Relaxed surfaces of Al3GaAs4 (I-42m)

Miller indices refer to the conventional cell with roughly a = 5.7 Å, c = 11.3 Å. A slab's termination, or an adsorbate's site, needn't be the most stable one. Unless it was free, the lattice is the bulk crystal's, which may come from another functional.

A (102) slab with H2O added as an adsorbate (12 Al, 16 As, 4 Ga, 2 H and 1 O atoms), relaxed in r2SCAN with the first 16 atoms held:
35
Lattice="5.6761 0 0 0 16.053 0 0 0 19.9641" pbc="T T F"
As 4.287 4.013 5.493
As 4.268 8.024 5.497
As 4.264 12.046 5.492
As 4.262 16.048 5.494
Al 3.12 2.013 6.208
Al 3.123 6.014 6.205
Al 3.123 10.031 6.213
Ga 3.102 14.046 6.211
Al 5.522 0.002 7.603
Ga 5.528 4.013 7.622
Al 5.524 8.023 7.603
Al 5.52 12.04 7.606
As 1.282 2.004 7.779
As 1.288 6.022 7.782
As 1.271 10.032 7.764
As 1.271 14.047 7.794
As 4.141 8.02 9.649
As 4.119 4.037 9.727
As 4.129 12.013 9.708
As 4.117 16.051 9.672
Ga 2.669 9.994 9.836
Al 2.699 2.016 9.857
Al 2.665 6.053 9.855
Al 2.703 14.03 9.856
Ga 0.277 16.05 11.248
Al 0.304 4.008 11.285
Al 0.305 12.038 11.278
Al 5.673 8.033 11.55
As 1.448 1.99 11.976
As 1.398 6.054 11.97
As 1.417 9.999 11.969
As 1.449 14.056 11.973
H 3.67 7.268 12.878
O 4.275 8.04 12.922
H 3.666 8.81 12.87

A (102) slab with H2O added as an adsorbate (12 Al, 16 As, 4 Ga, 2 H and 1 O atoms), relaxed in r2SCAN with the first 16 atoms held:
35
Lattice="5.6761 0 0 0 16.053 0 0 0 19.9641" pbc="T T F"
As 4.287 4.013 5.493
As 4.268 8.024 5.497
As 4.264 12.046 5.492
As 4.262 16.048 5.494
Al 3.12 2.013 6.208
Al 3.123 6.014 6.205
Al 3.123 10.031 6.213
Ga 3.102 14.046 6.211
Al 5.522 0.002 7.603
Ga 5.528 4.013 7.622
Al 5.524 8.023 7.603
Al 5.52 12.04 7.606
As 1.282 2.004 7.779
As 1.288 6.022 7.782
As 1.271 10.032 7.764
As 1.271 14.047 7.794
As 4.119 0.024 9.693
As 4.13 4.015 9.665
As 4.136 7.997 9.708
As 4.128 12.041 9.688
Ga 2.707 10.018 9.84
Al 2.665 2.04 9.851
Al 2.667 5.988 9.853
Al 2.702 14.056 9.856
Al 0.307 8.031 11.29
Al 0.297 12.034 11.253
Ga 0.285 16.048 11.279
Al 0.003 4.012 11.548
As 1.404 2.033 11.971
As 1.409 5.985 11.972
As 1.467 10.039 11.976
As 1.449 14.045 11.974
H 3.7 3.226 12.906
O 4.287 4.011 12.933
H 3.663 4.769 12.875

A (102) slab (12 Al, 16 As and 4 Ga atoms), relaxed in r2SCAN with the first 16 atoms held:
32
Lattice="5.6761 0 0 0 16.053 0 0 0 19.9641" pbc="T T F"
As 4.287 4.013 5.493
As 4.268 8.024 5.497
As 4.264 12.046 5.492
As 4.262 16.048 5.494
Al 3.12 2.013 6.208
Al 3.123 6.014 6.205
Al 3.123 10.031 6.213
Ga 3.102 14.046 6.211
Al 5.522 0.002 7.603
Ga 5.528 4.013 7.622
Al 5.524 8.023 7.603
Al 5.52 12.04 7.606
As 1.282 2.004 7.779
As 1.288 6.022 7.782
As 1.271 10.032 7.764
As 1.271 14.047 7.794
As 4.113 -0.001 9.672
As 4.111 4.014 9.703
As 4.126 8.024 9.685
As 4.122 12.041 9.688
Ga 2.688 10.033 9.843
Al 2.684 2.005 9.86
Al 2.684 6.021 9.862
Al 2.687 14.045 9.862
Ga 0.267 0.001 11.255
Al 0.284 4.011 11.258
Al 0.283 8.032 11.266
Al 0.284 12.035 11.261
As 1.432 1.999 11.974
As 1.43 6.02 11.972
As 1.448 10.034 11.975
As 1.429 14.052 11.971
